Relaxed structures from a DFT study of these cases:
- an α-In2Se3-type monolayer of In2Se3 in its polar form; the polar form is taken with its fourfold metal below and sixfold above
- an α-In2Se3-type monolayer of In2Se3 at the transition state of uniform reversal with its dipole like the polar form's; the polar form is taken with its fourfold metal below and sixfold above
- an α-In2Se3-type monolayer of In2Se3 at the transition state of uniform reversal with its dipole opposite to the polar form's; the polar form is taken with its fourfold metal below and sixfold above

They can include metastable forms, forms that only their symmetry keeps from distorting, and reference structures, such as a clean host or a free molecule. Many lattices were held, and may come from another functional.

A free-standing sheet (2 In and 3 Se atoms), relaxed in r2SCAN+rVV10 with the lattice free:
5
Lattice="3.491 -2.0155 0 3.491 2.0155 0 0 0 21" pbc="T T F"
Se 0 0 7.125
In 2.327 0 8.367
Se 2.327 0 10.876
In 4.655 0 12.562
Se 0 0 13.874

A free-standing sheet (2 In and 3 Se atoms), relaxed in r2SCAN+rVV10:
5
Lattice="3.491 -2.0155 0 3.491 2.0155 0 0 0 21" pbc="T T F"
Se 0.001 0 7.131
In 2.328 0 8.374
Se 2.327 0 10.883
In 4.654 0 12.569
Se 3.49 -2.015 13.881

A free-standing sheet (2 In and 3 Se atoms), relaxed in r2SCAN+rVV10:
5
Lattice="3.491 -2.0155 0 3.491 2.0155 0 0 0 21" pbc="T T F"
Se 5.586 0 7.355
In 0.931 0 8.649
Se 3.258 0 10.5
In 5.586 0 12.351
Se 0.931 0 13.645

A free-standing sheet (2 In and 3 Se atoms), relaxed in r2SCAN+rVV10:
5
Lattice="3.491 -2.0155 0 3.491 2.0155 0 0 0 21" pbc="T T F"
Se 5.681 -0.023 7.299
In 1.013 -0.071 8.591
Se 2.91 0.201 10.5
In 5.689 -0.036 12.409
Se 0.998 -0.071 13.701

A free-standing sheet (2 In and 3 Se atoms), relaxed in r2SCAN+rVV10 while held at one point of the path of reversal:
5
Lattice="3.491 -2.0155 0 3.491 2.0155 0 0 0 21" pbc="T T F"
Se 5.68 -0.024 7.304
In 1.013 -0.073 8.596
Se 2.912 0.202 10.504
In 5.688 -0.035 12.414
Se 0.999 -0.07 13.706

A free-standing sheet (2 In and 3 Se atoms), relaxed in PBEsol with the lattice free:
5
Lattice="3.4846 -2.0118 0 3.4846 2.0118 0 0 0 21" pbc="T T F"
Se 0 0 7.136
In 2.323 0 8.387
Se 2.323 0 10.902
In 4.646 0 12.56
Se 0 0 13.878

A free-standing sheet (2 In and 3 Se atoms), relaxed in PBEsol:
5
Lattice="3.4846 -2.0118 0 3.4846 2.0118 0 0 0 21" pbc="T T F"
Se 0.002 0 7.135
In 2.325 0 8.386
Se 2.322 -0.001 10.901
In 4.645 0 12.559
Se 6.967 0.001 13.877

A free-standing sheet (2 In and 3 Se atoms), relaxed in PBEsol:
5
Lattice="3.4846 -2.0118 0 3.4846 2.0118 0 0 0 21" pbc="T T F"
Se 5.575 0 7.366
In 0.929 0 8.665
Se 3.252 0 10.5
In 5.575 0 12.335
Se 0.929 0 13.634

A free-standing sheet (2 In and 3 Se atoms), relaxed in PBEsol:
5
Lattice="3.4846 -2.0118 0 3.4846 2.0118 0 0 0 21" pbc="T T F"
Se 5.66 -0.034 7.315
In 1.001 -0.081 8.612
Se 2.919 0.192 10.5
In 5.681 -0.021 12.388
Se 1.001 -0.057 13.685

A free-standing sheet (2 In and 3 Se atoms), relaxed in PBEsol while held at one point of the path of reversal:
5
Lattice="3.4846 -2.0118 0 3.4846 2.0118 0 0 0 21" pbc="T T F"
Se 5.66 -0.034 7.32
In 1 -0.081 8.617
Se 2.919 0.192 10.504
In 5.681 -0.022 12.393
Se 1.001 -0.056 13.69

A free-standing sheet (2 In and 3 Se atoms), relaxed in LDA:
5
Lattice="3.4505 -1.9921 0 3.4505 1.9921 0 0 0 21" pbc="T T F"
Se 0.003 0.001 7.156
In 2.304 0.001 8.4
Se 2.299 -0.001 10.898
In 4.599 -0.001 12.543
Se 6.898 0 13.856

A free-standing sheet (2 In and 3 Se atoms), relaxed in LDA:
5
Lattice="3.4505 -1.9921 0 3.4505 1.9921 0 0 0 21" pbc="T T F"
Se 5.521 0 7.386
In 0.92 0 8.681
Se 3.22 0 10.5
In 5.521 0 12.319
Se 0.92 0 13.614

A free-standing sheet (2 In and 3 Se atoms), relaxed in LDA:
5
Lattice="3.4505 -1.9921 0 3.4505 1.9921 0 0 0 21" pbc="T T F"
Se 5.598 -0.036 7.341
In 0.986 -0.078 8.633
Se 2.907 0.181 10.5
In 5.621 -0.018 12.367
Se 0.99 -0.049 13.659

A free-standing sheet (2 In and 3 Se atoms), relaxed in LDA while held at one point of the path of reversal:
5
Lattice="3.4505 -1.9921 0 3.4505 1.9921 0 0 0 21" pbc="T T F"
Se 5.598 -0.037 7.346
In 0.985 -0.08 8.638
Se 2.907 0.182 10.505
In 5.621 -0.017 12.372
Se 0.991 -0.048 13.663
